Relaxed surfaces of CdHfN2 (R-3m)

Miller indices refer to the conventional cell with roughly a = 3.3 Å, c = 15.7 Å. A slab's termination, or an adsorbate's site, needn't be the most stable one. Unless it was free, the lattice is the bulk crystal's, which may come from another functional.

A (10-14) slab (7 Cd, 7 Hf and 14 N atoms), relaxed in r2SCAN:
28
Lattice="3.2858 0 0 0 6.6172 0 0 0 29.2324" pbc="T T F"
Cd 1.643 1.763 7.53
N 0 3.55 7.561
Hf 1.643 4.98 7.779
N 0 6.491 7.751
N 1.643 5.198 9.831
Hf 0 0.125 9.918
Cd 0 3.335 9.948
N 1.643 1.53 10.088
N 0 0.191 12.164
Hf 1.643 1.667 12.3
Cd 1.643 4.988 12.276
N 0 3.158 12.404
N 1.643 1.83 14.496
Cd 0 0 14.616
Hf 0 3.309 14.616
N 1.643 4.787 14.736
N 0 3.459 16.829
Hf 1.643 4.95 16.933
Cd 1.643 1.629 16.956
N 0 6.426 17.069
N 1.643 5.087 19.144
Cd 0 3.282 19.284
Hf 0 6.493 19.314
N 1.643 1.419 19.402
N 0 0.126 21.482
Hf 1.643 1.637 21.453
N 0 3.068 21.671
Cd 1.643 4.855 21.703

A (10-17) slab (14 Cd, 14 Hf and 28 N atoms), relaxed in r2SCAN:
56
Lattice="6.5716 0 0 -1.6429 8.5719 0 0 0 27.5982" pbc="T T F"
Cd 4.928 8.098 7.551
N -0.043 6.701 8.154
N 3.33 6.698 8.156
Hf 1.639 5.411 8.547
Hf 4.93 5.266 8.679
N 0.022 3.901 8.796
N 3.265 3.897 8.801
Cd 4.909 2.244 9.249
Cd 1.653 2.275 9.228
N -0.002 0.518 9.778
N 3.288 0.529 9.93
Hf 0.036 7.689 10.104
Hf 3.253 7.678 10.107
N 1.64 6.188 10.449
N 4.929 6.149 10.542
Cd 0.016 4.384 11.137
Cd 3.268 4.386 11.138
N 1.634 2.666 11.745
N 4.938 2.662 11.74
Hf 0.001 1.243 12.035
Hf 3.285 1.223 11.996
N -0.007 8.335 12.249
N 3.293 8.332 12.254
Cd 1.643 6.64 12.887
Cd 4.928 6.634 12.876
N 0.005 4.901 13.515
N 3.28 4.886 13.486
Hf 1.655 3.426 13.81
Hf 4.916 3.432 13.789
N -0.005 1.956 14.083
N 3.292 1.971 14.112
Cd 1.643 0.223 14.723
Cd 4.928 0.217 14.711
N 1.636 7.097 15.344
N 4.935 7.094 15.349
Hf -0.001 5.614 15.563
Hf 3.287 5.634 15.602
N 1.634 4.195 15.858
N 4.938 4.191 15.853
Cd -0.016 2.473 16.461
Cd 3.304 2.471 16.46
N 1.642 0.709 17.057
N 4.931 0.669 17.149
Hf 4.893 7.74 17.494
Hf 1.675 7.751 17.491
N 3.284 6.328 17.668
N 0.002 6.339 17.82
Cd 1.663 4.613 18.349
Cd 4.919 4.582 18.371
N -0.022 2.956 18.802
N 3.307 2.96 18.797
Hf 1.641 1.591 18.92
Hf 4.932 1.446 19.051
N 0.043 0.156 19.444
N 3.242 0.159 19.442
Cd 0.001 7.331 20.047
